Relaxed surfaces of CaNiCuP2 (P4/nmm)

Miller indices refer to the conventional cell with roughly a = 3.9 Å, c = 9.6 Å. A slab's termination, or an adsorbate's site, needn't be the most stable one. Unless it was free, the lattice is the bulk crystal's, which may come from another functional.

A (103) slab (10 Ca, 10 Cu, 10 Ni and 20 P atoms), relaxed in r2SCAN:
50
Lattice="3.9263 0 0 0 15.1672 0 0 0 26.1508" pbc="T T F"
P 2.945 2.883 7.618
Cu 2.945 5.154 7.859
Ni 0.982 12.755 7.934
Ca 0.982 0.764 7.964
P 0.982 10.548 7.968
Ca 2.945 8.387 8.087
P 2.945 13.617 8.318
P 0.982 6.216 8.391
Cu 0.982 3.741 8.598
Ni 2.945 11.358 8.697
Cu 2.945 2.324 9.911
Ni 0.982 9.782 10.101
P 2.945 15.067 10.137
P 0.982 7.562 10.276
Ca 0.982 12.814 10.637
Ca 2.945 5.289 10.653
P 2.945 10.524 10.885
P 0.982 3.125 10.998
Cu 0.982 0.736 11.128
Ni 2.945 8.256 11.199
Ni 0.982 6.795 12.415
Cu 2.945 14.38 12.414
P 2.945 11.999 12.703
P 0.982 4.544 12.818
Ca 2.945 2.259 13.056
Ca 0.982 9.78 13.095
P 2.945 7.495 13.333
P 0.982 0.04 13.448
Ni 2.945 5.244 13.736
Cu 0.982 12.826 13.737
Ni 0.982 3.783 14.952
Cu 2.945 11.303 15.023
P 2.945 8.914 15.152
P 0.982 1.515 15.266
Ca 0.982 6.75 15.498
Ca 2.945 14.393 15.513
P 2.945 4.477 15.874
P 0.982 12.139 16.014
Ni 2.945 2.257 16.05
Cu 0.982 9.715 16.24
Ni 0.982 0.681 17.453
Cu 2.945 8.298 17.552
P 2.945 5.823 17.76
P 0.982 13.589 17.833
Ca 0.982 3.652 18.064
P 2.945 1.491 18.183
Ca 2.945 11.275 18.187
Ni 2.945 14.451 18.216
Cu 0.982 6.885 18.292
P 0.982 9.156 18.533

A (102) slab (8 Ca, 8 Cu, 8 Ni and 16 P atoms), relaxed in r2SCAN:
40
Lattice="3.9263 0 0 0 12.3678 0 0 0 27.0694" pbc="T T F"
P 0.982 5.943 7.645
Ca 2.945 3.693 8.164
Ni 2.945 6.419 8.446
Cu 2.945 0.538 8.599
P 2.945 10.645 8.812
P 0.982 1.677 8.927
Ca 0.982 8.583 9.342
Cu 0.982 11.651 9.607
Ni 0.982 5.554 9.872
P 0.982 3.358 10.51
P 2.945 6.372 10.609
Cu 2.945 10.468 11.154
Ca 2.945 1.197 11.301
Ni 2.945 4.213 11.28
P 2.945 8.207 11.94
P 0.982 11.524 12.068
Cu 0.982 9.222 12.681
Ni 0.982 3.013 12.757
Ca 0.982 6.11 12.839
P 2.945 3.899 13.507
P 0.982 0.893 13.562
Ca 2.945 11.05 14.231
Ni 2.945 1.779 14.312
Cu 2.945 7.938 14.389
P 2.945 5.636 15.001
P 0.982 8.954 15.13
Ni 0.982 0.579 15.79
Ca 0.982 3.596 15.768
Cu 0.982 6.692 15.915
P 0.982 10.788 16.461
P 2.945 1.434 16.559
Ni 2.945 11.606 17.197
Cu 2.945 5.51 17.462
Ca 2.945 8.577 17.728
P 2.945 3.116 18.143
P 0.982 6.515 18.258
Cu 0.982 4.255 18.47
Ni 0.982 10.741 18.624
Ca 0.982 1.099 18.906
P 2.945 11.217 19.424

A (104) slab (12 Ca, 12 Cu, 12 Ni and 24 P atoms), relaxed in r2SCAN with the first 25 atoms held:
60
Lattice="3.9263 0 0 0 18.3835 0 0 0 27.3893" pbc="T T F"
Ca 2.945 4.59 11.635
P 0.982 6.896 11.648
Ni 0.982 9.159 11.592
Cu 0.982 18.351 11.592
P 0.982 2.341 11.716
P 2.945 14.3 12.487
Ni 2.945 7.482 12.612
P 2.945 9.746 12.555
Ca 0.982 12.051 12.568
Cu 2.945 16.674 12.612
Ni 0.982 5.805 13.632
Cu 0.982 14.997 13.632
Ca 2.945 1.236 13.676
P 0.982 3.541 13.689
P 0.982 17.371 13.757
P 2.945 10.946 14.528
P 2.945 6.391 14.596
Ca 0.982 8.697 14.609
Ni 2.945 4.128 14.653
Cu 2.945 13.32 14.653
P 0.982 0.187 15.73
Ni 0.982 2.451 15.673
Cu 0.982 11.642 15.673
Ca 2.945 16.265 15.717
P 0.982 14.016 15.798
P 0.982 13.583 7.809
Ni 0.982 15.745 7.93
P 2.945 2.614 8.332
Ca 0.982 0.484 8.417
P 2.945 16.543 8.419
Ni 2.945 14.257 8.504
Cu 2.945 4.822 8.874
Cu 0.982 3.321 9.446
Ca 2.945 7.975 9.478
P 0.982 5.789 9.582
P 0.982 10.132 9.55
Ni 0.982 12.363 9.621
P 2.945 17.689 10.448
Cu 2.945 1.742 10.531
P 2.945 13.026 10.468
Ni 2.945 10.768 10.557
Ca 0.982 15.393 10.602
Ni 2.945 0.807 16.624
Ca 0.982 5.35 16.636
P 2.945 7.552 16.553
P 2.945 3.041 16.684
Cu 2.945 9.956 16.69
Cu 0.982 8.252 17.651
Ca 2.945 12.893 17.742
Ni 0.982 17.467 17.799
P 0.982 10.699 17.928
P 0.982 15.176 17.88
Ni 2.945 15.983 18.377
P 2.945 18.17 18.647
P 2.945 4.117 18.742
Ca 0.982 1.941 18.762
Cu 2.945 6.551 18.817
Cu 0.982 5.086 19.417
Ca 2.945 9.362 19.654
P 0.982 7.324 19.88

A (001) slab (8 Ca, 8 Cu, 8 Ni and 16 P atoms), relaxed in r2SCAN with the first 22 atoms held:
40
Lattice="5.5526 0 0 0 5.5526 0 0 0 34.1302" pbc="T T F"
Ca 4.164 0 12.186
Ca 1.388 2.776 12.186
P 1.388 0 13.285
P 4.164 2.776 13.285
Cu 0 1.388 14.625
Cu 2.776 1.388 14.625
Cu 0 4.164 14.625
Cu 2.776 4.164 14.625
P 4.164 0 15.966
P 1.388 2.776 15.966
Ca 1.388 0 17.065
Ca 4.164 2.776 17.065
P 4.164 0 18.275
P 1.388 2.776 18.275
Ni 0 1.388 19.403
Ni 2.776 1.388 19.403
Ni 0 4.164 19.403
Ni 2.776 4.164 19.403
P 1.388 0 20.531
P 4.164 2.776 20.531
Ca 4.164 0 21.741
Ca 1.388 2.776 21.741
Ca 1.388 0 7.627
P 4.164 0 8.641
P 1.388 2.776 8.641
Ni 2.784 1.396 9.831
Ni 5.545 1.396 9.831
Ni 2.784 4.157 9.831
Ni 5.545 4.157 9.831
P 1.388 0 10.909
P 4.164 2.776 10.941
P 1.388 0 22.792
P 4.164 2.776 22.799
Cu 0.028 1.36 24.159
Cu 2.748 1.36 24.159
Cu 0.028 4.193 24.159
Cu 2.748 4.193 24.159
P 4.164 0 25.48
P 1.388 2.776 25.48
Ca 4.164 2.776 26.393
